Relaxed structures from a DFT study of these cases:
- bis(cyclopentadienyl)dihydridomolybdenum adsorbed on amorphous TiO2 with 4.1 OH per nm²
- the reaction O-H* + MoCp2H2 → O-MoH(C5H5)2* + H2 (MoCp2H2 = bis(cyclopentadienyl)dihydridomolybdenum) on amorphous TiO2 with 4.1 OH per nm²
- the reaction O-H* + MoCp2H2 → O-MoH2(C5H5)* + CpH (MoCp2H2 = bis(cyclopentadienyl)dihydridomolybdenum) on amorphous TiO2 with 4.1 OH per nm²
- the reaction MoCp2H2 → MoH(C5H5)2* + H* (MoCp2H2 = bis(cyclopentadienyl)dihydridomolybdenum) on amorphous TiO2 with 4.1 OH per nm²

They can include metastable forms and reference structures, such as a clean host or a free molecule. Learned potentials proposed many of the starting structures, and made any amorphous part.

A slab (C10H18MoO75Ti36), relaxed in r2SCAN+rVV10 with the first 47 atoms held:
140
Lattice="13 0 0 -6.5 11.2583 0 0 0 32.5" pbc="T T F"
O 7.145 3.862 6
O -3.152 5.491 6.403
O 4.19 3.112 6.476
O 3.922 0.177 6.751
Ti 8.773 4.061 6.781
O -2.293 8.465 6.923
O 9.6 2.466 7.042
Ti 5.65 3.967 7.07
Ti -2.344 6.75 7.476
Ti 3.905 1.723 7.724
O 5.365 5.664 7.66
Ti -2.189 10.043 7.885
O -0.652 6.258 7.987
Ti 9.406 1.253 8.396
O 8.118 4.448 8.43
O 4.618 8.38 8.356
O 4.009 11.092 8.418
O 5.609 2.754 8.466
O 7.615 0.843 8.588
O 2.293 1.978 8.579
O -0.467 9.516 8.633
O -3.709 9.711 8.83
Ti 5.281 6.845 9.042
O 4.681 0.531 9.054
O -3.212 6.684 9.059
O 7.301 7.459 9.077
O 1.489 4.777 9.332
O 6.505 10.214 9.358
Ti 4.756 9.804 9.48
Ti 6.247 1.338 9.596
Ti 8.244 5.801 9.605
Ti 0.102 5.889 9.558
Ti -5.104 9.102 9.731
O 9.808 2.031 9.946
O 3.756 6.204 9.909
Ti 1.299 1.832 10.098
Ti 0.307 9.35 10.187
O 2.165 9.78 10.227
O -0.526 1.768 10.281
O 6.402 5.481 10.282
O 0.693 7.411 10.531
Ti 2.87 4.807 10.566
O -1.097 5.112 10.661
O 4.293 3.589 10.766
O 5.373 8.192 10.752
O -0.17 11.157 10.923
O 1.778 0.325 10.963
O 6.778 2.565 11.076
Ti 10.99 1.426 11.2
O 8.9 5.037 11.154
O 1.804 3.085 11.334
O -1.397 8.99 11.253
O 4.388 10.724 11.281
Ti 5.809 4.259 11.445
O -4.388 8.772 11.434
Ti -2.454 4.952 11.836
Ti 2.664 10.118 11.959
O 1.959 5.509 12.103
O 8.759 0.714 12.166
O 10.693 3.057 12.151
Ti 1.503 7.293 12.3
Ti -2.828 8.578 12.334
O 4.689 5.585 12.367
Ti 5.076 7.502 12.365
O 3.12 8.133 12.361
O 0.926 9.358 12.427
O -2.452 6.765 12.523
Ti -0.761 10.43 12.605
Ti 2.135 0.082 12.732
Ti 7.45 1.837 12.684
O -2.702 10.632 12.728
O 6.805 6.987 12.978
O 11.912 1.193 13.083
Ti 1.866 3.407 13.197
O 6.339 3.89 13.32
O 6.245 0.737 13.476
O 5.44 8.953 13.498
O 2.15 1.652 13.573
O -5.617 10.346 13.612
O -2.194 4.758 13.787
O 0.482 6.9 13.838
Ti -1.454 2.999 13.882
O -1.206 9.109 13.892
Ti 5.404 10.802 13.917
O 0.269 3.664 13.973
H 0.235 5.969 13.965
Ti 7.309 8.355 14.019
O 3.477 10.489 14.032
O 8.373 2.588 14.136
O -3.789 8.171 14.065
O 3.256 4.017 14.205
Ti 4.782 4.946 14.192
Ti -2.923 6.437 14.432
O 4.357 6.672 14.665
H 7.076 0.35 15.015
O 8.544 5.589 15.02
Ti 7.492 4.145 15.064
H 4.186 1.238 15.248
Ti -0.432 8.333 15.309
O 10.772 2.433 15.384
O 1.377 8.84 15.407
O 7.844 0.326 15.615
O -1.646 6.875 15.563
Ti 2.683 10.022 15.641
O 5.776 11.147 15.638
O 5.876 4.653 15.687
O 6.745 8.017 15.691
Ti 9.06 1.855 15.801
H 0.183 0.002 16.018
H 2.094 2.635 16.142
Ti 5.011 7.558 16.133
H -3.448 10.515 16.23
C 3.987 1.477 16.281
O 3.969 8.987 16.438
O 8.164 3.18 16.547
O -0.965 9.356 16.672
O 9.836 0.333 16.813
H 10.81 0.295 16.81
H 1.388 0.413 16.753
C 2.882 2.227 16.751
H -1.818 9.836 16.805
H -4.205 8.342 17.185
H 5.726 0.568 17.36
C 4.785 1.095 17.4
H 5.339 5.641 17.495
O 4.965 6.528 17.61
Mo 2.764 0.078 17.683
H 6.632 9.769 17.783
C -4.269 9.07 17.977
C 2.96 2.316 18.161
C -5.421 9.827 18.296
C 4.144 1.621 18.565
H 2.268 2.839 18.801
H -2.237 9.009 18.894
C -3.224 9.442 18.864
C -5.115 10.692 19.382
H 4.514 1.541 19.574
C -3.752 10.444 19.74
H 0.698 0.104 19.873
H -3.223 10.905 20.558

A slab (C10H18MoO75Ti36), relaxed in r2SCAN+rVV10 with the first 47 atoms held:
140
Lattice="13 0 0 -6.5 11.2583 0 0 0 32.5" pbc="T T F"
O 7.145 3.862 6
O -3.152 5.491 6.403
O 4.19 3.112 6.476
O 3.922 0.177 6.751
Ti 8.773 4.061 6.781
O -2.293 8.465 6.923
O 9.6 2.466 7.042
Ti 5.65 3.967 7.07
Ti -2.344 6.75 7.476
Ti 3.905 1.723 7.724
O 5.365 5.664 7.66
Ti -2.189 10.043 7.885
O -0.652 6.258 7.987
Ti 9.406 1.253 8.396
O 8.118 4.448 8.43
O 4.618 8.38 8.356
O 4.009 11.092 8.418
O 5.609 2.754 8.466
O 7.615 0.843 8.588
O 2.293 1.978 8.579
O -0.467 9.516 8.633
O -3.709 9.711 8.83
Ti 5.281 6.845 9.042
O 4.681 0.531 9.054
O -3.212 6.684 9.059
O 7.301 7.459 9.077
O 1.489 4.777 9.332
O 6.505 10.214 9.358
Ti 4.756 9.804 9.48
Ti 6.247 1.338 9.596
Ti 8.244 5.801 9.605
Ti 0.102 5.889 9.558
Ti -5.104 9.102 9.731
O 9.808 2.031 9.946
O 3.756 6.204 9.909
Ti 1.299 1.832 10.098
Ti 0.307 9.35 10.187
O 2.165 9.78 10.227
O -0.526 1.768 10.281
O 6.402 5.481 10.282
O 0.693 7.411 10.531
Ti 2.87 4.807 10.566
O -1.097 5.112 10.661
O 4.293 3.589 10.766
O 5.373 8.192 10.752
O -0.17 11.157 10.923
O 1.778 0.325 10.963
O 6.78 2.575 11.073
Ti 10.979 1.415 11.196
O 8.909 5.044 11.159
O 1.814 3.08 11.337
O -1.375 8.942 11.279
O 4.411 10.723 11.285
Ti 5.814 4.249 11.438
O -4.405 8.792 11.446
Ti -2.448 4.961 11.845
Ti 2.645 10.134 11.958
O 10.724 3.064 12.149
O 1.955 5.493 12.124
O 8.805 0.739 12.163
Ti 1.516 7.307 12.279
Ti 5.061 7.486 12.341
O 3.144 8.089 12.341
Ti -2.838 8.607 12.344
O 4.69 5.568 12.391
O 0.94 9.317 12.458
O -2.444 6.764 12.572
Ti -0.768 10.399 12.573
Ti 2.121 0.061 12.718
Ti 7.487 1.872 12.679
O -2.706 10.62 12.79
O 6.803 6.966 12.995
O 11.886 1.174 13.116
Ti 1.861 3.4 13.194
O 6.361 3.894 13.332
O 6.338 0.735 13.456
O 5.425 8.935 13.485
O 2.119 1.638 13.568
O -5.637 10.322 13.606
O -2.249 4.733 13.82
Ti -1.455 2.996 13.885
O 0.253 3.685 13.949
O 0.505 6.929 13.912
Ti 5.398 10.772 13.9
H 0.287 5.989 14.022
Ti 7.308 8.343 13.997
O 3.449 10.429 14.039
O -3.794 8.168 14.101
O -1.143 9.19 14.078
O 8.432 2.627 14.151
O 3.271 3.965 14.237
Ti 4.782 4.911 14.203
Ti -2.949 6.415 14.439
O 4.373 6.634 14.73
H 7.224 0.397 14.824
Ti 7.495 4.14 15.066
O 8.5 5.62 15.059
H -3.194 10.315 15.098
Ti -0.371 8.211 15.284
O 10.827 2.413 15.425
O 7.894 0.367 15.548
O -1.66 6.826 15.595
O 5.861 4.565 15.716
O 6.73 8.137 15.712
O 1.29 8.931 15.651
Ti 2.706 10.046 15.666
O 5.756 11.078 15.667
H 3.175 1.666 15.849
Ti 9.1 1.885 15.797
H 6.286 10.385 16.09
C -3.5 10.698 16.059
H -0.916 11.114 16.075
Ti 5.026 7.562 16.152
H 5.334 0.681 16.342
C 2.968 0.811 16.475
O 3.952 8.966 16.482
O 8.173 3.18 16.57
O 9.82 0.326 16.854
H 10.793 0.286 16.867
O -1.186 8.96 16.978
H -4.062 8.835 17.148
C -3.944 9.909 17.159
H -1.795 8.278 17.278
H 5.431 5.621 17.379
O 5.087 6.499 17.615
Mo -1.858 10.913 17.562
C 2.462 0.84 17.805
H 6.481 2 18.055
H 1.002 10.762 18.088
C -4.31 10.78 18.218
H 2.312 1.733 18.392
C 6.076 1.155 18.593
C 0.121 11.091 18.614
H -4.685 10.478 19.184
C 4.975 1.178 19.497
C -0.684 10.312 19.496
H 4.356 2.038 19.696
H -0.539 9.265 19.712
C -1.666 11.159 20.072
H -2.431 10.856 20.771

A slab (C10H18MoO75Ti36), relaxed in r2SCAN+rVV10 with the first 47 atoms held:
140
Lattice="13 0 0 -6.5 11.2583 0 0 0 32.5" pbc="T T F"
O 7.145 3.862 6
O -3.152 5.491 6.403
O 4.19 3.112 6.476
O 3.922 0.177 6.751
Ti 8.773 4.061 6.781
O -2.293 8.465 6.923
O 9.6 2.466 7.042
Ti 5.65 3.967 7.07
Ti -2.344 6.75 7.476
Ti 3.905 1.723 7.724
O 5.365 5.664 7.66
Ti -2.189 10.043 7.885
O -0.652 6.258 7.987
Ti 9.406 1.253 8.396
O 8.118 4.448 8.43
O 4.618 8.38 8.356
O 4.009 11.092 8.418
O 5.609 2.754 8.466
O 7.615 0.843 8.588
O 2.293 1.978 8.579
O -0.467 9.516 8.633
O -3.709 9.711 8.83
Ti 5.281 6.845 9.042
O 4.681 0.531 9.054
O -3.212 6.684 9.059
O 7.301 7.459 9.077
O 1.489 4.777 9.332
O 6.505 10.214 9.358
Ti 4.756 9.804 9.48
Ti 6.247 1.338 9.596
Ti 8.244 5.801 9.605
Ti 0.102 5.889 9.558
Ti -5.104 9.102 9.731
O 9.808 2.031 9.946
O 3.756 6.204 9.909
Ti 1.299 1.832 10.098
Ti 0.307 9.35 10.187
O 2.165 9.78 10.227
O -0.526 1.768 10.281
O 6.402 5.481 10.282
O 0.693 7.411 10.531
Ti 2.87 4.807 10.566
O -1.097 5.112 10.661
O 4.293 3.589 10.766
O 5.373 8.192 10.752
O -0.17 11.157 10.923
O 1.778 0.325 10.963
O 6.795 2.558 11.089
Ti 10.984 1.427 11.202
O 8.905 5.047 11.16
O -1.379 8.981 11.249
O 1.805 3.08 11.345
O 4.393 10.724 11.274
Ti 5.816 4.236 11.423
O -4.377 8.769 11.432
Ti -2.45 4.95 11.842
Ti 2.667 10.134 11.958
O 1.947 5.521 12.095
O 8.797 0.73 12.172
O 10.685 3.056 12.152
O 4.67 5.581 12.342
Ti 1.504 7.296 12.298
O 3.12 8.127 12.347
Ti -2.803 8.592 12.32
Ti 5.06 7.493 12.351
O 0.933 9.365 12.434
O -2.429 6.771 12.525
Ti -0.73 10.455 12.621
Ti 2.154 0.079 12.724
Ti 7.507 1.868 12.73
O -2.676 10.642 12.709
O 6.79 6.966 12.985
O 11.891 1.179 13.102
Ti 1.839 3.378 13.22
O 6.311 3.896 13.292
O 5.462 8.973 13.44
O 6.313 0.733 13.5
O 2.141 1.633 13.595
O -5.586 10.33 13.604
O -2.23 4.753 13.802
Ti -1.498 2.987 13.906
O 0.502 6.91 13.87
O -1.197 9.125 13.905
Ti 5.412 10.787 13.905
O 0.231 3.651 13.959
H 0.262 5.977 13.995
Ti 7.328 8.348 13.984
O 3.479 10.452 14.012
O -3.775 8.193 14.054
O 8.372 2.631 14.18
O 3.215 4.028 14.226
Ti 4.735 4.962 14.159
Ti -2.912 6.457 14.417
O 4.34 6.703 14.626
Ti 7.475 4.211 14.94
O 8.524 5.666 14.981
H 7.161 0.416 15.057
Ti -0.41 8.318 15.3
O 10.771 2.406 15.417
O 1.349 8.899 15.427
O 5.857 4.715 15.629
O -1.635 6.876 15.566
Ti 2.715 10.037 15.635
O 7.903 0.362 15.687
O 6.73 8.128 15.68
O 5.804 11.054 15.657
Ti 9.093 1.883 16.057
Ti 5.024 7.531 16.115
H 6.3 10.333 16.076
O 3.964 8.926 16.43
O 8.004 3.357 16.51
O -0.959 9.24 16.778
O 9.894 0.222 16.856
H 10.865 0.196 16.881
H -1.838 9.09 17.139
H 5.408 5.608 17.364
H 5.566 2.651 17.514
H -2.56 4.792 17.546
H 8.041 5.994 17.578
O 5.06 6.485 17.597
H 9.857 2.578 17.668
H 6.975 0.403 17.961
C 6.131 2.425 18.408
C 9.768 4.858 18.388
C 8.521 5.529 18.429
Mo 8.399 3.056 18.48
C 6.909 1.256 18.618
H 9.59 2.078 19.123
C 6.229 3.267 19.549
H 5.745 4.223 19.674
C 10 4.394 19.715
C 8.172 5.763 19.812
C 7.545 1.415 19.879
H -2.098 3.901 20.046
H 7.291 6.294 20.142
H 8.181 0.687 20.357
C 7.112 2.651 20.452
C 9.06 5.073 20.589
H 7.421 3.043 21.406
H 9.031 4.963 21.663

A slab (C10H18MoO75Ti36), relaxed in r2SCAN+rVV10 with the first 47 atoms held:
140
Lattice="13 0 0 -6.5 11.2583 0 0 0 32.5" pbc="T T F"
O 7.145 3.862 6
O -3.152 5.491 6.403
O 4.19 3.112 6.476
O 3.922 0.177 6.751
Ti 8.773 4.061 6.781
O -2.293 8.465 6.923
O 9.6 2.466 7.042
Ti 5.65 3.967 7.07
Ti -2.344 6.75 7.476
Ti 3.905 1.723 7.724
O 5.365 5.664 7.66
Ti -2.189 10.043 7.885
O -0.652 6.258 7.987
Ti 9.406 1.253 8.396
O 8.118 4.448 8.43
O 4.618 8.38 8.356
O 4.009 11.092 8.418
O 5.609 2.754 8.466
O 7.615 0.843 8.588
O 2.293 1.978 8.579
O -0.467 9.516 8.633
O -3.709 9.711 8.83
Ti 5.281 6.845 9.042
O 4.681 0.531 9.054
O -3.212 6.684 9.059
O 7.301 7.459 9.077
O 1.489 4.777 9.332
O 6.505 10.214 9.358
Ti 4.756 9.804 9.48
Ti 6.247 1.338 9.596
Ti 8.244 5.801 9.605
Ti 0.102 5.889 9.558
Ti -5.104 9.102 9.731
O 9.808 2.031 9.946
O 3.756 6.204 9.909
Ti 1.299 1.832 10.098
Ti 0.307 9.35 10.187
O 2.165 9.78 10.227
O -0.526 1.768 10.281
O 6.402 5.481 10.282
O 0.693 7.411 10.531
Ti 2.87 4.807 10.566
O -1.097 5.112 10.661
O 4.293 3.589 10.766
O 5.373 8.192 10.752
O -0.17 11.157 10.923
O 1.778 0.325 10.963
O 6.774 2.565 11.089
Ti 10.986 1.426 11.196
O 8.895 5.029 11.152
O -1.398 8.988 11.238
O 1.814 3.079 11.339
O 4.39 10.726 11.275
Ti 5.807 4.257 11.445
O -4.394 8.784 11.436
Ti -2.459 4.952 11.83
Ti 2.665 10.123 11.95
O 10.69 3.057 12.147
O 1.958 5.517 12.094
O 8.771 0.72 12.156
Ti 1.499 7.295 12.309
Ti -2.815 8.586 12.321
O 4.679 5.587 12.369
Ti 5.057 7.504 12.354
O 3.12 8.133 12.367
O 0.934 9.345 12.41
O -2.472 6.766 12.507
Ti -0.737 10.389 12.645
Ti 2.154 0.077 12.724
Ti 7.45 1.821 12.689
O -2.691 10.619 12.742
O 6.781 6.993 12.995
O 11.911 1.193 13.088
Ti 1.875 3.382 13.205
O 6.32 3.899 13.329
O 5.436 8.995 13.446
O 6.275 0.708 13.493
O 2.162 1.638 13.587
O -5.599 10.35 13.618
O -2.219 4.761 13.79
Ti -1.46 3.013 13.872
O 0.258 3.674 13.922
H 0.188 5.986 13.931
O 0.511 6.9 13.873
O -1.185 9.041 13.87
Ti 5.411 10.812 13.906
Ti 7.305 8.377 13.997
O 3.474 10.522 14.019
O 8.367 2.599 14.142
O -3.808 8.197 14.053
O 3.24 4.035 14.228
Ti 4.771 4.953 14.195
Ti -2.97 6.453 14.403
O 4.364 6.692 14.672
O 8.482 5.63 14.993
H 7.06 0.386 15.099
Ti 7.473 4.163 15.054
O 1.309 9.031 15.297
O 10.797 2.437 15.386
Ti -0.419 8.308 15.394
O -1.728 6.909 15.538
Ti 2.68 10.102 15.622
O 7.848 0.394 15.672
O 5.858 4.657 15.697
H 1.267 5.188 15.703
O 6.694 8.187 15.695
O 5.771 11.098 15.664
Ti 9.069 1.908 15.815
Ti 4.99 7.6 16.131
H 6.264 10.388 16.104
O 8.194 3.25 16.55
O 3.894 8.977 16.453
O -1.113 9.486 16.589
C 1.089 4.92 16.73
H -2.068 9.589 16.653
O 9.85 0.381 16.825
H 10.823 0.356 16.822
H -1.125 4.691 16.822
H 0.757 7.294 16.823
C -0.173 4.669 17.326
H 5.508 5.728 17.47
H 3.143 5.009 17.574
O 5.049 6.569 17.619
C 2.089 4.833 17.719
H 1.006 9.551 17.972
H -0.971 6.762 18.111
Mo 0.663 6.538 18.373
C 0.033 4.401 18.714
H 3.164 8.16 18.826
C 1.032 8.819 18.763
C 1.441 4.505 18.949
C 2.156 8.073 19.196
H -0.724 4.113 19.424
H -1.1 8.81 19.371
C -0.105 8.422 19.504
H 1.937 4.331 19.89
C 1.697 7.207 20.24
C 0.291 7.418 20.429
H 2.318 6.537 20.81
H -0.343 6.942 21.159

A slab (C10H16MoO75Ti36), relaxed in r2SCAN+rVV10 with the first 47 atoms held:
138
Lattice="13 0 0 -6.5 11.2583 0 0 0 32.5" pbc="T T F"
O 7.145 3.862 6
O -3.152 5.491 6.403
O 4.19 3.112 6.476
O 3.922 0.177 6.751
Ti 8.773 4.061 6.781
O -2.293 8.465 6.923
O 9.6 2.466 7.042
Ti 5.65 3.967 7.07
Ti -2.344 6.75 7.476
Ti 3.905 1.723 7.724
O 5.365 5.664 7.66
Ti -2.189 10.043 7.885
O -0.652 6.258 7.987
Ti 9.406 1.253 8.396
O 8.118 4.448 8.43
O 4.618 8.38 8.356
O 4.009 11.092 8.418
O 5.609 2.754 8.466
O 7.615 0.843 8.588
O 2.293 1.978 8.579
O -0.467 9.516 8.633
O -3.709 9.711 8.83
Ti 5.281 6.845 9.042
O 4.681 0.531 9.054
O -3.212 6.684 9.059
O 7.301 7.459 9.077
O 1.489 4.777 9.332
O 6.505 10.214 9.358
Ti 4.756 9.804 9.48
Ti 6.247 1.338 9.596
Ti 8.244 5.801 9.605
Ti 0.102 5.889 9.558
Ti -5.104 9.102 9.731
O 9.808 2.031 9.946
O 3.756 6.204 9.909
Ti 1.299 1.832 10.098
Ti 0.307 9.35 10.187
O 2.165 9.78 10.227
O -0.526 1.768 10.281
O 6.402 5.481 10.282
O 0.693 7.411 10.531
Ti 2.87 4.807 10.566
O -1.097 5.112 10.661
O 4.293 3.589 10.766
O 5.373 8.192 10.752
O -0.17 11.157 10.923
O 1.778 0.325 10.963
O 6.77 2.575 11.072
Ti 10.993 1.412 11.2
O 8.901 5.038 11.155
O 4.374 10.725 11.248
O 1.802 3.082 11.342
O -1.386 8.982 11.274
O -4.396 8.742 11.429
Ti 5.795 4.279 11.454
Ti -2.451 4.941 11.833
Ti 2.69 10.117 11.96
O 10.698 3.041 12.147
O 1.955 5.516 12.103
O 8.764 0.698 12.168
Ti 1.502 7.294 12.297
Ti -2.846 8.563 12.326
O 4.667 5.609 12.364
Ti 5.067 7.546 12.388
O 3.12 8.138 12.372
O 0.932 9.352 12.432
O -2.436 6.757 12.517
Ti 7.429 1.802 12.649
Ti -0.751 10.398 12.619
Ti 2.15 0.079 12.718
O -2.709 10.586 12.742
O 6.792 6.958 12.962
O 11.933 1.179 13.119
Ti 1.879 3.391 13.215
O 6.305 3.916 13.325
O 6.217 0.732 13.464
O 2.202 1.642 13.572
O 5.474 8.967 13.551
O -5.571 10.324 13.607
O -2.173 4.75 13.772
O 0.472 6.888 13.839
Ti -1.441 2.965 13.86
H 0.209 5.957 13.933
O 0.278 3.656 13.975
O -3.774 8.155 14.05
Ti 7.303 8.314 13.994
O -1.166 9.146 13.968
O 8.327 2.586 14.092
O 3.518 10.507 14.068
Ti 5.529 10.871 14.14
O 3.246 4.028 14.241
Ti 4.762 4.973 14.189
Ti -2.909 6.414 14.419
O 4.338 6.696 14.672
H 7.04 0.308 14.996
Ti 7.465 4.152 15.033
O 8.547 5.571 14.989
O 10.711 2.438 15.335
Ti -0.381 8.277 15.322
O 1.394 8.807 15.42
H -4.535 10.057 15.408
O 7.819 0.293 15.582
O -1.631 6.843 15.558
Ti 2.705 10.022 15.621
O 12.517 0.078 15.74
Ti 9.002 1.833 15.731
O 5.869 4.686 15.686
O 6.785 7.979 15.688
H 3.649 0.785 15.821
H 1.413 1.721 15.954
Ti 5.036 7.583 16.119
O 4.032 9.035 16.427
C -4.275 10.425 16.377
O 8.128 3.152 16.508
C 3.119 0.24 16.587
H -0.005 3.652 16.562
O 9.831 0.328 16.774
H 10.804 0.256 16.773
O -0.92 9.169 16.821
H -1.829 9.081 17.125
Mo 0.958 0.841 17.288
C 0.076 2.995 17.412
H 11.081 2.069 17.507
H 5.388 5.69 17.458
O 4.99 6.561 17.611
C -4.787 9.958 17.629
H 7.575 9.104 17.778
C -0.945 2.173 17.936
C 3.151 0.491 17.973
C 1.229 2.836 18.242
H 2.148 3.393 18.159
H 3.722 1.264 18.462
C -4.208 10.801 18.614
C -0.476 1.473 19.059
C 0.875 1.898 19.267
H 11.954 0.787 19.665
H -4.376 10.724 19.676
H 1.505 1.61 20.091

A slab (C5H12MoO75Ti36), relaxed in r2SCAN+rVV10 with the first 47 atoms held:
129
Lattice="13 0 0 -6.5 11.2583 0 0 0 32.5" pbc="T T F"
O 7.145 3.862 6
O -3.152 5.491 6.403
O 4.19 3.112 6.476
O 3.922 0.177 6.751
Ti 8.773 4.061 6.781
O -2.293 8.465 6.923
O 9.6 2.466 7.042
Ti 5.65 3.967 7.07
Ti -2.344 6.75 7.476
Ti 3.905 1.723 7.724
O 5.365 5.664 7.66
Ti -2.189 10.043 7.885
O -0.652 6.258 7.987
Ti 9.406 1.253 8.396
O 8.118 4.448 8.43
O 4.618 8.38 8.356
O 4.009 11.092 8.418
O 5.609 2.754 8.466
O 7.615 0.843 8.588
O 2.293 1.978 8.579
O -0.467 9.516 8.633
O -3.709 9.711 8.83
Ti 5.281 6.845 9.042
O 4.681 0.531 9.054
O -3.212 6.684 9.059
O 7.301 7.459 9.077
O 1.489 4.777 9.332
O 6.505 10.214 9.358
Ti 4.756 9.804 9.48
Ti 6.247 1.338 9.596
Ti 8.244 5.801 9.605
Ti 0.102 5.889 9.558
Ti -5.104 9.102 9.731
O 9.808 2.031 9.946
O 3.756 6.204 9.909
Ti 1.299 1.832 10.098
Ti 0.307 9.35 10.187
O 2.165 9.78 10.227
O -0.526 1.768 10.281
O 6.402 5.481 10.282
O 0.693 7.411 10.531
Ti 2.87 4.807 10.566
O -1.097 5.112 10.661
O 4.293 3.589 10.766
O 5.373 8.192 10.752
O -0.17 11.157 10.923
O 1.778 0.325 10.963
O 6.772 2.575 11.074
O 8.923 5.032 11.15
Ti 10.994 1.429 11.199
O 1.825 3.095 11.301
O -1.405 8.979 11.274
O 4.379 10.724 11.282
O -4.391 8.737 11.43
Ti 5.801 4.267 11.451
Ti -2.444 4.927 11.851
Ti 2.659 10.134 11.966
O 1.98 5.512 12.103
O 8.745 0.724 12.159
O 10.726 3.054 12.158
Ti 1.504 7.303 12.293
Ti -2.851 8.558 12.344
O 4.693 5.595 12.383
Ti 5.083 7.518 12.376
O 3.118 8.128 12.361
O 0.917 9.347 12.426
O -2.445 6.736 12.566
Ti -0.784 10.41 12.604
Ti 2.123 0.103 12.741
Ti 7.428 1.836 12.677
O -2.729 10.597 12.741
O 6.807 7.015 12.99
O 11.898 1.198 13.074
Ti 1.87 3.47 13.157
O 6.337 3.894 13.327
O 6.211 0.742 13.447
O 2.135 1.697 13.528
O 5.424 8.96 13.533
O -5.625 10.375 13.644
O 0.239 3.837 13.757
O 0.454 6.857 13.817
Ti -1.428 2.989 13.921
O -2.29 4.689 13.853
H 0.222 5.912 13.87
O -1.188 9.13 13.946
Ti 5.372 10.828 13.942
Ti 7.295 8.39 14.039
O 3.41 10.459 14.004
O -3.796 8.168 14.073
O 8.331 2.554 14.169
Ti 4.764 4.957 14.211
O 3.221 4.063 14.256
Ti -2.978 6.41 14.437
O 4.374 6.683 14.701
H 7.022 0.321 14.902
Ti 7.459 4.125 15.07
O 8.484 5.586 15.05
Ti -0.413 8.234 15.286
H 0.772 1.97 15.446
O 10.694 2.261 15.388
O 1.373 8.757 15.382
O 7.762 0.267 15.54
O 12.063 0.012 15.631
O -1.666 6.812 15.551
Ti 2.63 9.986 15.61
O 5.846 4.606 15.706
O 6.754 8.058 15.715
Ti 8.939 1.778 15.831
Ti 5.02 7.608 16.147
H -0.746 4.718 16.209
H 1.774 3.792 16.4
O 3.946 9.023 16.443
Mo -0.47 1.705 16.489
O 8.129 3.147 16.574
O -0.897 9.104 16.808
H 0.827 0.715 16.891
C -0.396 3.956 16.89
O 9.584 0.235 16.959
C 0.939 3.491 17.015
H -1.778 9.014 17.182
H 10.47 0.023 17.274
H 5.367 5.674 17.469
O 4.982 6.553 17.606
C -1.177 3.303 17.891
C 0.993 2.553 18.077
H 10.766 3.447 18.062
H 1.872 2.032 18.415
C -0.316 2.422 18.614
H -0.601 1.768 19.424

A slab (C5H12MoO75Ti36), relaxed in r2SCAN+rVV10 with the first 47 atoms held:
129
Lattice="13 0 0 -6.5 11.2583 0 0 0 32.5" pbc="T T F"
O 7.145 3.862 6
O -3.152 5.491 6.403
O 4.19 3.112 6.476
O 3.922 0.177 6.751
Ti 8.773 4.061 6.781
O -2.293 8.465 6.923
O 9.6 2.466 7.042
Ti 5.65 3.967 7.07
Ti -2.344 6.75 7.476
Ti 3.905 1.723 7.724
O 5.365 5.664 7.66
Ti -2.189 10.043 7.885
O -0.652 6.258 7.987
Ti 9.406 1.253 8.396
O 8.118 4.448 8.43
O 4.618 8.38 8.356
O 4.009 11.092 8.418
O 5.609 2.754 8.466
O 7.615 0.843 8.588
O 2.293 1.978 8.579
O -0.467 9.516 8.633
O -3.709 9.711 8.83
Ti 5.281 6.845 9.042
O 4.681 0.531 9.054
O -3.212 6.684 9.059
O 7.301 7.459 9.077
O 1.489 4.777 9.332
O 6.505 10.214 9.358
Ti 4.756 9.804 9.48
Ti 6.247 1.338 9.596
Ti 8.244 5.801 9.605
Ti 0.102 5.889 9.558
Ti -5.104 9.102 9.731
O 9.808 2.031 9.946
O 3.756 6.204 9.909
Ti 1.299 1.832 10.098
Ti 0.307 9.35 10.187
O 2.165 9.78 10.227
O -0.526 1.768 10.281
O 6.402 5.481 10.282
O 0.693 7.411 10.531
Ti 2.87 4.807 10.566
O -1.097 5.112 10.661
O 4.293 3.589 10.766
O 5.373 8.192 10.752
O -0.17 11.157 10.923
O 1.778 0.325 10.963
O 6.77 2.561 11.092
Ti 10.991 1.417 11.191
O 8.893 5.044 11.159
O 1.817 3.08 11.335
O -1.397 8.986 11.273
O 4.39 10.718 11.287
Ti 5.811 4.256 11.446
O -4.383 8.768 11.43
Ti -2.46 4.968 11.831
Ti 2.651 10.144 11.967
O 10.7 3.076 12.116
O 1.972 5.511 12.101
O 8.769 0.747 12.153
Ti 1.516 7.292 12.289
O 3.12 8.116 12.345
Ti -2.839 8.586 12.343
O 4.702 5.584 12.387
Ti 5.089 7.505 12.372
O 0.92 9.351 12.425
O -2.445 6.767 12.538
Ti -0.755 10.428 12.613
Ti 2.123 0.075 12.735
Ti 7.461 1.856 12.719
O -2.706 10.622 12.745
O 11.923 1.23 13.035
O 6.818 6.995 12.982
Ti 1.878 3.397 13.199
O 6.364 3.89 13.324
O 6.289 0.714 13.494
O 2.106 1.642 13.586
O 5.417 8.912 13.561
O -5.625 10.333 13.611
Ti -1.426 2.999 13.807
O -2.248 4.73 13.793
O 0.483 6.853 13.843
O 0.259 3.75 13.892
H 0.24 5.914 13.919
O -1.191 9.126 13.945
O 3.396 10.429 13.94
Ti 5.383 10.816 13.885
Ti 7.29 8.36 14.047
O -3.791 8.171 14.073
O 8.344 2.555 14.222
O 3.261 4 14.221
Ti 4.781 4.94 14.208
Ti -2.955 6.43 14.424
O 4.357 6.647 14.722
H 7.161 0.333 15.044
O 8.522 5.587 15.034
Ti 7.484 4.13 15.069
O 10.739 2.345 15.29
Ti -0.377 8.229 15.255
O 1.407 8.824 15.296
O 11.977 -0.001 15.52
O -1.642 6.825 15.543
Ti 2.697 9.989 15.567
O 7.896 0.289 15.686
O 5.866 4.599 15.703
O 6.75 8.022 15.726
Ti 9.046 1.866 15.949
H 0.242 1.831 16.147
Ti 5.013 7.586 16.156
O 3.906 8.972 16.479
O 8.151 3.215 16.621
H -0.993 4.445 16.839
O -0.786 9.069 16.825
O 9.87 0.342 17.024
Mo 11.811 1.485 16.957
H -1.655 8.949 17.22
H 5.378 5.648 17.446
H 1.254 3.206 17.614
C -0.93 3.652 17.57
O 4.992 6.522 17.611
H 12.538 0.176 17.73
H 9.635 0.049 17.909
C 0.261 2.986 17.969
C 10.971 3.093 18.293
H 9.952 3.445 18.27
C -0.084 1.995 18.915
C 11.503 2.044 19.108
H 0.599 1.325 19.409
H 10.947 1.407 19.777
